Relaxed structures from a DFT study of interstitial O in amorphous In-Ga-Zn oxide (In:Ga:Zn = 10:1:1)

They can include metastable forms and reference structures, such as a clean host or a free molecule. Learned potentials proposed many of the starting structures, and made any amorphous part.

A periodic cell (Ga6In60O106Zn6), relaxed in r2SCAN:
178
Lattice="13.3139 0 0 0 13.3139 0 0 0 13.3139" pbc="T T T"
O 1.802 7.949 0.072
In 12.977 7.896 0.128
O 12.447 2.2 0.193
In 6.221 3.438 0.194
Zn 10.811 5.684 0.174
O 8.636 10.722 0.174
In 6.296 6.743 0.289
O 1.881 2.452 0.468
In 6.686 9.693 0.507
O 12.731 5.686 0.669
In 10.163 9.556 0.845
O 6.092 11.706 0.79
In 8.143 12.664 0.912
O 10.052 0.195 0.994
O 4.645 2.335 1.003
O 4.889 8.373 1.015
In 2.94 9.604 1.07
In 12.971 11.464 1.104
O 4.866 5.42 1.183
In 3.007 6.551 1.229
In 0.521 1.168 1.402
O 9.602 3.128 1.619
Ga 8.517 4.697 1.626
In 3.021 3.522 1.9
O 10.037 5.752 1.98
O 1.281 10.597 1.979
O 7.002 3.616 2.215
O 7.442 6.306 2.224
O 6.972 0.429 2.348
O 11.351 10.72 2.288
O 12.69 7.977 2.357
O 12.842 13.095 2.503
O 2.21 5.278 2.715
O 2.784 8.127 2.666
O 6.542 9.667 2.681
In 5.337 12.081 2.657
O 9.379 8.935 2.799
O 3.764 10.687 2.797
In 5.654 2 2.896
In 11.943 5.844 2.925
In 10.796 12.746 2.965
O 12.108 3.626 3.138
O 4.239 0.451 3.186
O 1.615 2.001 3.227
Ga 10.381 2.903 3.25
In 5.872 5.22 3.154
O 8.859 11.921 3.248
In 4.828 8.662 3.337
O 4.4 3.671 3.504
In 11.333 9.071 3.638
Ga 2.086 10.93 3.62
In 8.621 7.034 3.744
In 1.087 7.9 3.838
O 10.03 1.228 3.968
In 7.965 10.211 4.078
Ga 2.811 0.885 4.205
O 4.819 6.715 4.161
In 7.866 0.182 4.314
O 10.602 7.028 4.354
O 9.601 3.987 4.545
O 13.179 6.364 4.498
O 6.403 11.867 4.469
O 1.905 12.57 4.489
In 0.213 3.052 4.551
In 3.236 5.381 4.624
O 6.718 1.956 4.741
O 1.236 9.798 4.816
O 7.156 5.418 4.897
O 11.454 12.326 4.995
Zn 7.787 3.589 5.178
O 8.01 8.429 5.222
O 4.573 9.613 5.203
O 1.678 4.232 5.402
O 2.214 7.106 5.51
In 0.086 12.657 5.464
O 3.452 1.615 5.726
O 11.651 9.322 5.668
O 12.924 1.39 5.772
In 10.578 0.659 6.04
O 12.432 4.113 6.111
Ga 10.607 4.216 6.104
O 4.382 4.324 6.245
In 5.436 11.252 6.23
O 8.619 0.065 6.256
In 0.593 5.821 6.418
In 10.81 7.525 6.383
In 5.411 1.936 6.455
In 3.296 8.672 6.485
In 5.902 5.635 6.628
Zn 2.812 3.223 6.653
O 7.363 10.602 6.808
O 9.975 5.695 6.931
O 10.188 2.643 6.99
O 6.98 3.379 7.025
In 13.187 9.559 7.033
O 5.837 13.199 7.138
In 7.543 8.589 7.31
O 0.345 11.657 7.332
O 4.518 7.219 7.395
O 12.682 7.296 7.456
In 12.574 2.334 7.719
O 1.748 9.196 7.813
O 4.22 10.518 7.806
O 1.405 2.879 7.885
In 7.872 12.387 7.929
O 11.32 0.449 7.984
O 7.238 6.493 7.974
O 9.551 8.272 7.956
O 1.875 5.791 8.124
In 8.483 2.743 8.291
O 2.808 13.067 8.319
O 4.41 1.967 8.396
In 2.264 11.113 8.573
Zn 12.786 12.684 8.736
O 12.357 4.135 8.823
In 9.268 6.159 8.82
Ga 3.33 6.734 8.78
O 12.098 9.552 8.996
Zn 10.142 9.825 9.014
In 4.817 13.143 9.031
O 8.487 0.873 9.221
In 2.209 1.498 9.234
O 6.766 8.805 9.3
O 9.36 11.605 9.255
O 0.107 1.132 9.378
O 9.497 4.108 9.54
In 1.07 4.313 9.473
O 4.625 5.478 9.482
O 6.546 11.864 9.522
In 12.579 7.443 9.591
Zn 10.348 0.082 9.74
In 4.965 3.376 9.75
In 5.169 10.042 9.753
O 3.731 8.343 9.88
O 7.031 3.204 9.993
In 6.137 6.935 9.954
O 2.833 3.509 10.328
O 10.769 6.702 10.257
O 1.243 10.83 10.446
O 3.963 11.679 10.422
In 11.344 3.672 10.546
O 12.006 12.41 10.55
O 8.073 6.305 10.647
O 0.724 6.051 10.676
O 2.092 6.615 10.672
In 7.326 1.228 10.948
O 5.247 0.847 10.961
O 9.725 9.614 10.967
In 12.455 10.429 10.985
In 8.134 11.016 11.032
O 2.035 0.883 11.239
O 10.86 1.615 11.165
O 0.036 3.339 11.232
O 0.002 8.472 11.302
In 2.159 8.769 11.288
In 8.351 4.287 11.371
In 13.008 1.024 11.498
In 3.624 5.226 11.609
In 9.346 7.711 11.636
O 6.22 10.281 11.732
O 5.225 6.574 11.825
O 4.859 3.471 11.917
In 2.247 12.145 11.863
In 5.362 12.218 12.138
O 7.622 12.827 12.087
O 10.33 4.251 12.302
In 3.582 1.711 12.485
O 7.999 2.426 12.54
O 3 10.269 12.491
In 0.447 4.041 13.124
O 7.817 8.067 13.083
O 12.154 10.064 13.096
O 0.481 12.9 13.06
O 3.709 13.026 13.128
O 2.373 4.978 13.239
O 7.64 5.019 13.241
O 10.79 7.688 13.215
In 10.252 2.041 13.254

A periodic cell (Ga6In60O106Zn6), relaxed in HSE06:
178
Lattice="13.3139 0 0 0 13.3139 0 0 0 13.3139" pbc="T T T"
O 1.797 7.934 0.071
In 12.98 7.901 0.127
O 12.456 2.244 0.231
In 6.235 3.42 0.189
Zn 10.828 5.698 0.174
O 8.639 10.705 0.228
In 6.26 6.732 0.278
O 1.902 2.456 0.49
In 6.697 9.681 0.515
O 12.743 5.703 0.652
In 10.209 9.591 0.843
O 6.101 11.686 0.814
In 8.143 12.65 0.919
O 10.027 0.209 1.012
O 4.664 2.335 1.01
O 4.87 8.39 0.988
In 2.943 9.606 1.05
In 12.98 11.497 1.072
O 4.857 5.438 1.194
In 2.999 6.553 1.243
In 0.525 1.194 1.403
O 9.607 3.144 1.633
Ga 8.511 4.703 1.63
In 3.044 3.536 1.897
O 1.316 10.67 1.909
O 10.042 5.761 1.972
O 6.993 3.616 2.208
O 7.454 6.286 2.245
O 11.383 10.74 2.281
O 6.965 0.416 2.36
O 12.684 7.988 2.352
O 12.822 13.117 2.447
O 2.76 8.149 2.645
In 5.311 12.114 2.649
O 2.225 5.273 2.716
O 6.573 9.563 2.678
O 9.428 8.967 2.79
O 3.768 10.694 2.784
In 5.667 2.009 2.91
In 11.928 5.866 2.941
In 10.799 12.76 2.97
O 4.235 0.475 3.189
O 1.596 2.007 3.244
O 12.086 3.663 3.179
In 5.872 5.223 3.167
Ga 10.367 2.921 3.274
In 4.808 8.675 3.325
O 8.873 11.919 3.274
O 4.408 3.668 3.496
In 11.367 9.101 3.64
Ga 2.071 10.95 3.577
In 8.649 7.113 3.673
In 1.087 7.912 3.836
O 10.038 1.236 3.978
O 4.778 6.727 4.088
In 7.957 10.209 4.051
Ga 2.803 0.901 4.206
In 7.853 0.154 4.322
O 10.598 7.05 4.35
O 6.387 11.832 4.449
O 13.174 6.389 4.496
O 1.891 12.583 4.468
In 0.202 3.071 4.56
O 9.583 3.986 4.573
In 3.233 5.395 4.624
O 1.162 9.828 4.724
O 6.709 1.918 4.761
O 7.074 5.37 4.934
O 11.474 12.369 4.99
Zn 7.763 3.573 5.207
O 8.025 8.439 5.2
O 4.539 9.613 5.197
O 1.661 4.254 5.397
O 2.208 7.122 5.5
In 0.095 12.678 5.47
O 3.461 1.614 5.731
O 11.648 9.319 5.67
O 12.956 1.405 5.781
In 10.562 0.667 6.048
O 12.424 4.111 6.133
Ga 10.598 4.205 6.127
O 8.628 0.009 6.246
O 4.339 4.365 6.243
In 5.437 11.218 6.229
In 0.591 5.843 6.412
In 10.807 7.524 6.376
In 5.408 1.876 6.478
In 3.312 8.647 6.495
Zn 2.802 3.232 6.634
In 5.894 5.588 6.675
O 7.34 10.572 6.822
O 10.124 2.635 6.982
O 10.01 5.698 6.959
In 13.161 9.574 7.041
O 6.942 3.33 7.061
O 5.831 13.16 7.147
In 7.548 8.565 7.299
O 0.337 11.667 7.318
O 4.509 7.2 7.396
O 12.675 7.308 7.464
In 12.614 2.319 7.721
O 1.74 9.235 7.742
O 4.223 10.509 7.813
O 1.427 2.867 7.901
O 9.546 8.271 7.937
In 7.871 12.359 7.918
O 11.345 0.487 7.978
O 7.253 6.476 7.969
O 1.86 5.794 8.123
In 8.469 2.747 8.321
O 2.835 13.057 8.348
O 4.436 1.941 8.434
In 2.269 11.114 8.535
Zn 12.797 12.693 8.738
O 12.359 4.074 8.849
In 9.281 6.161 8.83
Ga 3.334 6.704 8.782
O 12.098 9.562 9.01
Zn 10.135 9.812 9.029
In 4.837 13.118 9.056
O 8.486 0.876 9.235
In 2.24 1.495 9.238
O 9.361 11.608 9.234
O 6.714 8.766 9.272
O 0.145 1.12 9.395
In 1.065 4.308 9.47
O 4.655 5.461 9.454
O 6.562 11.834 9.512
O 9.501 4.106 9.554
In 12.566 7.461 9.596
Zn 10.35 0.069 9.724
In 4.976 3.369 9.765
In 5.154 10.017 9.756
O 3.694 8.336 9.87
O 7.035 3.203 10.025
In 6.15 6.903 9.953
O 2.841 3.551 10.307
O 10.755 6.75 10.252
O 1.256 10.884 10.401
O 4.001 11.666 10.444
O 12 12.406 10.537
In 11.346 3.639 10.565
O 0.723 6.057 10.649
O 8.081 6.298 10.649
O 2.072 6.582 10.675
O 9.621 9.602 10.947
O 5.291 0.811 10.979
In 7.346 1.221 10.967
In 12.522 10.456 10.97
In 8.098 11.026 10.994
O 2.099 0.9 11.237
O 10.888 1.611 11.207
O 0.044 3.335 11.252
O 0.024 8.489 11.292
In 2.166 8.728 11.297
In 8.362 4.288 11.384
In 13.025 1.032 11.492
In 3.61 5.194 11.613
In 9.316 7.72 11.652
O 6.22 10.279 11.739
O 5.208 6.533 11.806
In 2.272 12.153 11.834
O 4.849 3.44 11.926
O 7.635 12.809 12.095
In 5.381 12.204 12.15
O 10.333 4.263 12.297
In 3.604 1.685 12.522
O 8.008 2.426 12.544
O 2.931 10.259 12.474
O 0.485 12.938 13.022
In 0.457 4.048 13.131
O 7.773 8.038 13.078
O 12.17 10.093 13.072
O 3.726 13 13.127
O 2.374 4.981 13.248
O 7.624 5.011 13.245
O 10.789 7.721 13.204
In 10.272 2.048 13.286

A periodic cell (Ga6In60O106Zn6, charge -1, net moment 1 μB), relaxed in r2SCAN:
178
Lattice="13.3139 0 0 0 13.3139 0 0 0 13.3139" pbc="T T T"
O 2.342 4.859 0.073
O 1.845 7.767 0.057
In 13.014 7.868 0.073
In 6.315 3.304 0.227
Zn 10.805 5.748 0.162
O 8.655 10.701 0.205
In 6.249 6.7 0.262
O 12.425 2.282 0.362
O 1.925 2.344 0.507
In 6.746 9.661 0.563
O 12.726 5.68 0.669
In 10.259 9.596 0.755
O 6.151 11.668 0.837
O 4.891 8.455 0.935
In 2.965 9.59 0.934
In 8.176 12.641 0.948
O 10.067 0.213 1.012
O 4.675 2.294 1.041
In 13.008 11.487 1.027
O 4.828 5.446 1.197
In 0.519 1.152 1.43
In 2.972 6.492 1.356
Ga 8.501 4.71 1.649
O 9.589 3.156 1.653
O 1.368 10.671 1.826
In 2.989 3.487 1.931
O 10.009 5.809 1.961
O 7.42 6.284 2.246
O 11.409 10.772 2.202
O 6.956 0.472 2.337
O 6.989 3.624 2.258
O 12.732 7.991 2.305
O 12.88 13.064 2.52
O 2.743 8.197 2.606
In 5.262 12.19 2.595
O 9.496 9.045 2.71
O 6.673 9.406 2.736
O 3.796 10.687 2.728
O 2.153 5.234 2.806
In 11.95 5.863 2.9
In 5.65 2.043 2.967
In 10.811 12.762 2.95
O 4.198 0.519 3.2
O 12.062 3.666 3.197
In 5.86 5.238 3.215
O 8.852 11.932 3.232
O 1.585 2.011 3.268
Ga 10.347 2.921 3.292
In 4.795 8.698 3.304
O 4.367 3.675 3.519
In 8.725 7.234 3.483
Ga 2.083 10.914 3.519
In 11.437 9.148 3.592
In 1.098 7.875 3.833
O 10.028 1.231 3.984
O 4.675 6.733 4.01
In 7.951 10.252 4.135
Ga 2.768 0.887 4.242
In 7.858 0.19 4.303
O 10.648 7.079 4.259
O 6.35 11.864 4.389
O 1.92 12.536 4.449
O 13.185 6.339 4.482
In 0.188 3.068 4.571
O 9.557 3.978 4.601
O 1.086 9.84 4.65
In 3.233 5.353 4.695
O 6.703 1.934 4.804
O 6.915 5.311 5.039
O 11.446 12.329 4.963
O 8.213 8.423 5.185
O 4.483 9.617 5.185
Zn 7.747 3.601 5.255
In 0.087 12.626 5.411
O 1.647 4.226 5.452
O 2.195 7.117 5.515
O 11.615 9.372 5.632
O 12.965 1.373 5.784
O 3.402 1.563 5.785
In 10.599 0.644 6.06
Ga 10.593 4.2 6.146
O 8.643 0.004 6.223
O 12.419 4.084 6.169
In 5.37 11.264 6.169
O 4.337 4.19 6.288
In 10.703 7.575 6.286
In 0.542 5.83 6.434
In 5.37 1.936 6.5
In 3.316 8.613 6.548
Zn 2.732 3.174 6.694
O 7.318 10.576 6.66
In 5.847 5.448 6.888
O 9.992 5.71 6.927
O 10.195 2.615 7.026
In 13.149 9.549 7.01
O 6.985 3.335 7.135
O 5.831 13.164 7.118
In 7.536 8.578 7.24
O 0.337 11.645 7.266
O 4.477 7.136 7.396
O 12.606 7.338 7.383
In 12.658 2.272 7.772
O 1.729 9.229 7.771
O 4.22 10.511 7.79
O 7.267 6.542 7.942
O 9.526 8.323 7.884
In 7.844 12.343 7.869
O 11.392 0.407 7.981
O 1.414 2.93 8.016
O 1.822 5.83 8.113
O 2.854 13.107 8.32
In 8.544 2.731 8.367
O 4.504 1.914 8.48
In 2.249 11.16 8.464
O 12.407 4.145 8.799
In 9.207 6.178 8.792
Zn 12.867 12.594 8.823
Ga 3.384 6.564 8.858
O 12.084 9.565 8.995
Zn 10.12 9.778 9.033
In 4.837 13.127 9.06
O 8.528 0.824 9.23
O 4.915 5.352 9.177
O 9.317 11.547 9.166
In 2.257 1.527 9.307
O 6.794 8.831 9.264
O 0.169 1.053 9.399
In 12.448 7.434 9.52
O 6.553 11.847 9.499
O 9.56 4.15 9.567
In 1.173 4.477 9.624
In 5.165 10.029 9.74
Zn 10.344 13.31 9.674
In 5.045 3.353 9.809
In 6.118 6.963 9.935
O 3.873 8.286 9.853
O 7.114 3.136 10.063
O 10.555 6.948 10.169
O 1.038 11.296 10.194
O 2.922 3.484 10.338
O 3.991 11.651 10.447
O 12.928 5.641 10.532
In 11.461 3.805 10.611
O 2.431 6.248 10.583
O 11.86 12.395 10.591
O 8 6.276 10.663
In 12.553 10.416 10.932
In 7.393 1.181 10.98
O 9.689 9.651 11.001
In 8.115 11.012 10.982
O 5.311 0.776 11.058
O 10.906 1.711 11.217
O 0.149 8.372 11.182
O 2.16 0.854 11.271
O 0.139 3.18 11.278
In 2.302 8.274 11.294
In 8.385 4.295 11.389
In 12.967 0.985 11.47
In 9.255 7.74 11.627
O 6.234 10.246 11.747
In 3.649 5.068 11.797
O 5.223 6.458 11.781
In 2.248 12.097 11.773
O 4.93 3.38 11.971
O 7.664 12.781 12.108
In 5.404 12.169 12.161
O 10.338 4.302 12.328
O 2.661 10.102 12.305
In 3.636 1.581 12.581
O 8.068 2.38 12.581
O 12.261 10.021 13.018
O 0.446 12.949 13.01
O 10.817 7.715 13.148
O 7.797 8.005 13.122
In 0.413 3.966 13.176
O 3.707 12.842 13.184
In 10.273 2.078 13.28
O 7.619 4.975 13.264

A periodic cell (Ga6In60O106Zn6, charge -1, net moment 1 μB), relaxed in HSE06:
178
Lattice="13.3139 0 0 0 13.3139 0 0 0 13.3139" pbc="T T T"
In 10.306 2.086 0.024
O 2.35 4.853 0.076
O 1.823 7.762 0.059
In 13.001 7.888 0.089
In 6.318 3.3 0.213
Zn 10.815 5.762 0.179
In 6.227 6.699 0.243
O 8.646 10.688 0.259
O 1.945 2.334 0.526
O 12.424 2.381 0.5
In 6.724 9.668 0.536
O 12.733 5.717 0.667
In 10.257 9.607 0.778
O 6.146 11.681 0.83
O 4.866 8.47 0.904
In 2.952 9.591 0.926
In 8.175 12.636 0.942
O 10.048 0.221 1.035
O 4.694 2.289 1.032
In 13.005 11.502 1.008
O 4.824 5.475 1.195
In 0.515 1.171 1.433
In 2.962 6.491 1.355
Ga 8.494 4.717 1.648
O 9.585 3.17 1.676
O 1.373 10.704 1.795
In 3.007 3.484 1.928
O 10.014 5.811 1.972
O 6.977 3.624 2.24
O 11.416 10.768 2.199
O 7.432 6.275 2.264
O 12.712 8.003 2.317
O 6.966 0.448 2.353
O 12.861 13.068 2.472
O 2.727 8.196 2.591
In 5.273 12.17 2.603
O 9.496 9.042 2.731
O 6.628 9.436 2.696
O 3.786 10.691 2.723
O 2.172 5.221 2.796
In 11.937 5.887 2.926
In 5.664 2.031 2.958
In 10.814 12.77 2.957
O 4.215 0.506 3.193
In 5.859 5.234 3.208
O 1.581 2.01 3.279
Ga 10.342 2.942 3.316
O 12.044 3.715 3.252
In 4.777 8.702 3.294
O 8.87 11.929 3.26
O 4.382 3.665 3.495
In 8.722 7.233 3.499
Ga 2.069 10.934 3.494
In 11.435 9.157 3.6
In 1.101 7.894 3.838
O 10.046 1.242 3.99
O 4.668 6.734 3.968
In 7.941 10.235 4.069
Ga 2.783 0.891 4.228
In 7.853 0.165 4.311
O 10.628 7.092 4.284
O 6.356 11.835 4.394
O 1.905 12.553 4.43
O 13.176 6.384 4.496
In 0.187 3.083 4.576
O 9.547 3.98 4.63
O 1.074 9.853 4.606
In 3.237 5.361 4.678
O 6.699 1.907 4.804
O 6.88 5.287 5.045
O 11.471 12.368 4.962
O 8.11 8.432 5.144
O 4.47 9.604 5.183
Zn 7.731 3.588 5.273
O 1.643 4.244 5.437
In 0.099 12.663 5.422
O 2.204 7.119 5.502
O 11.631 9.359 5.632
O 12.994 1.396 5.788
O 3.433 1.566 5.767
In 10.587 0.656 6.06
O 12.426 4.087 6.184
Ga 10.601 4.189 6.163
In 5.382 11.223 6.175
O 8.65 13.294 6.221
O 4.314 4.241 6.262
In 10.752 7.555 6.304
In 0.561 5.84 6.427
In 5.386 1.886 6.508
In 3.323 8.597 6.548
Zn 2.745 3.18 6.663
O 7.296 10.551 6.708
In 5.833 5.446 6.889
O 10.152 2.61 7.017
O 10.04 5.707 6.958
In 13.142 9.574 7.012
O 6.967 3.297 7.148
O 5.828 13.133 7.119
In 7.537 8.553 7.228
O 0.347 11.658 7.25
O 4.466 7.134 7.417
O 12.629 7.349 7.396
O 1.728 9.261 7.714
In 12.692 2.282 7.764
O 9.526 8.319 7.844
O 4.219 10.503 7.792
In 7.834 12.32 7.85
O 7.284 6.514 7.929
O 11.418 0.434 7.96
O 1.445 2.913 8.004
O 1.808 5.83 8.126
O 2.879 13.098 8.337
In 8.536 2.729 8.381
In 2.261 11.161 8.439
O 4.531 1.9 8.489
In 9.22 6.164 8.798
Zn 12.89 12.61 8.807
O 12.426 4.058 8.877
Ga 3.373 6.56 8.877
O 12.084 9.582 8.996
Zn 10.109 9.756 9.033
O 9.311 11.537 9.13
In 4.854 13.11 9.07
O 8.543 0.83 9.248
O 4.916 5.338 9.168
O 6.736 8.782 9.239
In 2.284 1.523 9.298
O 0.196 1.061 9.397
In 12.434 7.466 9.515
O 6.559 11.823 9.484
O 9.562 4.136 9.58
In 1.172 4.45 9.613
Zn 10.344 13.244 9.605
In 5.143 9.998 9.738
In 5.053 3.345 9.811
In 6.138 6.915 9.923
O 3.806 8.299 9.855
O 7.115 3.137 10.082
O 10.543 7.001 10.15
O 1.064 11.302 10.174
O 2.927 3.487 10.316
O 12.934 5.66 10.501
O 4.014 11.636 10.452
In 11.458 3.741 10.648
O 2.427 6.235 10.597
O 11.874 12.384 10.553
O 8.019 6.267 10.66
In 12.599 10.43 10.922
In 8.078 11.026 10.936
O 5.35 0.754 11.049
In 7.416 1.181 10.994
O 9.599 9.646 10.973
O 0.137 8.373 11.175
O 2.197 0.85 11.256
O 10.958 1.71 11.317
O 0.144 3.188 11.337
In 2.279 8.263 11.307
In 12.993 0.973 11.441
In 8.396 4.293 11.399
In 9.237 7.75 11.633
O 6.227 10.257 11.738
In 2.275 12.096 11.748
In 3.638 5.048 11.791
O 5.227 6.42 11.756
O 4.913 3.36 11.97
O 7.686 12.769 12.101
In 5.415 12.174 12.155
O 10.338 4.327 12.326
O 2.604 10.1 12.31
In 3.636 1.57 12.597
O 8.071 2.386 12.585
O 12.264 10.04 13.002
O 0.427 12.981 12.99
O 10.796 7.746 13.15
O 7.755 8.001 13.103
In 0.416 3.983 13.218
O 3.713 12.838 13.156
O 7.607 4.975 13.264

A periodic cell (Ga6In60O106Zn6, charge -2), relaxed in r2SCAN:
178
Lattice="13.3139 0 0 0 13.3139 0 0 0 13.3139" pbc="T T T"
O 2.322 4.885 0.062
O 1.869 7.787 0.054
In 13.031 7.843 0.057
In 6.297 3.326 0.22
Zn 10.81 5.745 0.171
O 8.674 10.692 0.221
In 6.236 6.701 0.259
O 12.399 2.35 0.371
O 1.925 2.364 0.492
In 6.757 9.667 0.552
O 12.722 5.695 0.715
In 10.282 9.591 0.777
O 6.17 11.679 0.824
O 4.894 8.457 0.924
In 2.977 9.603 0.927
In 8.191 12.643 0.939
O 10.074 0.226 1.003
O 4.672 2.308 1.049
In 13.007 11.51 1.018
O 4.825 5.45 1.21
In 0.489 1.203 1.399
In 2.977 6.507 1.351
O 9.571 3.16 1.647
Ga 8.496 4.719 1.652
O 1.396 10.727 1.788
In 2.963 3.504 1.93
O 10.008 5.816 1.971
O 11.43 10.774 2.227
O 6.953 0.485 2.327
O 6.978 3.635 2.255
O 7.418 6.293 2.253
O 12.736 8.012 2.307
O 12.874 13.093 2.485
O 2.75 8.216 2.605
In 5.269 12.209 2.574
O 9.509 9.048 2.735
O 6.667 9.427 2.714
O 3.813 10.701 2.719
O 2.15 5.261 2.804
In 11.961 5.864 2.91
In 10.816 12.77 2.938
In 5.643 2.056 2.969
O 4.195 0.525 3.195
O 12.064 3.661 3.172
In 5.855 5.245 3.219
O 8.851 11.942 3.206
O 1.579 2.025 3.258
Ga 10.346 2.93 3.279
In 4.8 8.708 3.301
O 4.352 3.685 3.514
In 8.729 7.229 3.5
Ga 2.097 10.946 3.49
In 11.453 9.149 3.625
In 1.104 7.907 3.839
O 10.033 1.234 3.97
O 4.675 6.745 4.014
In 7.951 10.261 4.111
Ga 2.762 0.902 4.232
In 7.86 0.199 4.287
O 10.644 7.082 4.283
O 6.352 11.872 4.375
O 1.914 12.554 4.441
O 13.174 6.395 4.498
In 0.17 3.049 4.571
O 9.549 3.989 4.579
O 1.101 9.881 4.615
In 3.226 5.369 4.696
O 6.705 1.938 4.803
O 11.446 12.307 4.948
O 6.91 5.31 5.041
O 8.148 8.435 5.159
O 4.49 9.622 5.182
Zn 7.755 3.603 5.258
O 1.644 4.222 5.429
In 0.087 12.567 5.425
O 2.189 7.132 5.522
O 11.68 9.318 5.674
O 12.951 1.338 5.779
O 3.41 1.573 5.772
In 10.601 0.633 6.046
O 12.398 4.121 6.072
Ga 10.587 4.175 6.142
In 5.377 11.276 6.159
O 8.656 13.274 6.193
O 4.33 4.199 6.281
In 10.77 7.516 6.322
In 0.524 5.802 6.428
In 5.369 1.943 6.5
In 3.323 8.624 6.549
Zn 2.727 3.185 6.689
O 7.317 10.586 6.661
In 5.846 5.442 6.895
O 9.973 5.682 6.932
O 10.121 2.584 6.965
O 6.974 3.342 7.136
In 13.142 9.485 7.136
O 5.84 13.174 7.113
In 7.549 8.587 7.226
O 0.334 11.597 7.282
O 4.442 7.117 7.392
O 12.62 7.278 7.485
In 12.677 2.178 7.792
O 1.759 9.215 7.817
O 4.231 10.508 7.776
O 7.25 6.564 7.931
O 9.538 8.309 7.864
In 7.857 12.343 7.861
O 11.382 0.365 7.976
O 1.422 2.878 7.993
O 1.799 5.766 8.106
O 2.875 13.106 8.296
In 8.543 2.744 8.369
O 4.514 1.918 8.489
In 2.269 11.167 8.477
O 12.378 3.946 8.759
In 9.181 6.19 8.788
Ga 3.363 6.513 8.835
Zn 12.852 12.535 8.832
Zn 10.127 9.744 9.044
O 12.082 9.501 9.053
In 4.849 13.141 9.062
O 8.52 0.823 9.212
O 4.927 5.349 9.159
O 9.325 11.529 9.157
In 2.268 1.528 9.305
O 6.835 8.85 9.261
O 0.208 0.957 9.403
O 6.562 11.855 9.493
O 9.539 4.173 9.562
In 1.047 4.46 9.625
Zn 10.333 0.008 9.684
In 12.503 7.308 9.673
In 5.196 10.047 9.721
In 5.033 3.363 9.818
In 6.077 7.001 9.939
O 3.97 8.289 9.874
O 7.105 3.135 10.066
O 10.542 6.914 10.181
O 1.044 11.29 10.201
O 2.889 3.544 10.301
O 3.998 11.656 10.431
O 2.444 6.31 10.542
In 11.489 3.926 10.595
O 11.835 12.367 10.593
O 7.968 6.291 10.658
O 12.962 5.61 10.804
In 12.559 10.403 10.95
In 7.411 1.184 10.981
O 9.684 9.634 11.003
In 8.129 11.01 10.968
O 5.338 0.769 11.066
O 10.862 1.699 11.207
O 0.194 8.427 11.221
O 2.248 0.85 11.251
O 0.136 3.085 11.266
In 2.352 8.3 11.286
In 12.905 0.971 11.44
In 8.376 4.308 11.382
In 9.248 7.728 11.635
O 6.25 10.255 11.743
In 3.6 5.072 11.763
O 5.21 6.424 11.786
In 2.256 12.111 11.77
O 4.896 3.379 11.971
O 7.699 12.778 12.098
In 5.412 12.172 12.153
O 10.322 4.308 12.329
O 2.712 10.121 12.295
In 3.644 1.579 12.606
O 8.048 2.394 12.584
O 12.251 10.032 13.036
O 0.436 12.975 12.98
In 0.385 4.028 13.091
O 10.821 7.715 13.146
O 7.789 8 13.123
O 3.721 12.832 13.2
In 10.268 2.102 13.262
O 7.613 4.986 13.264
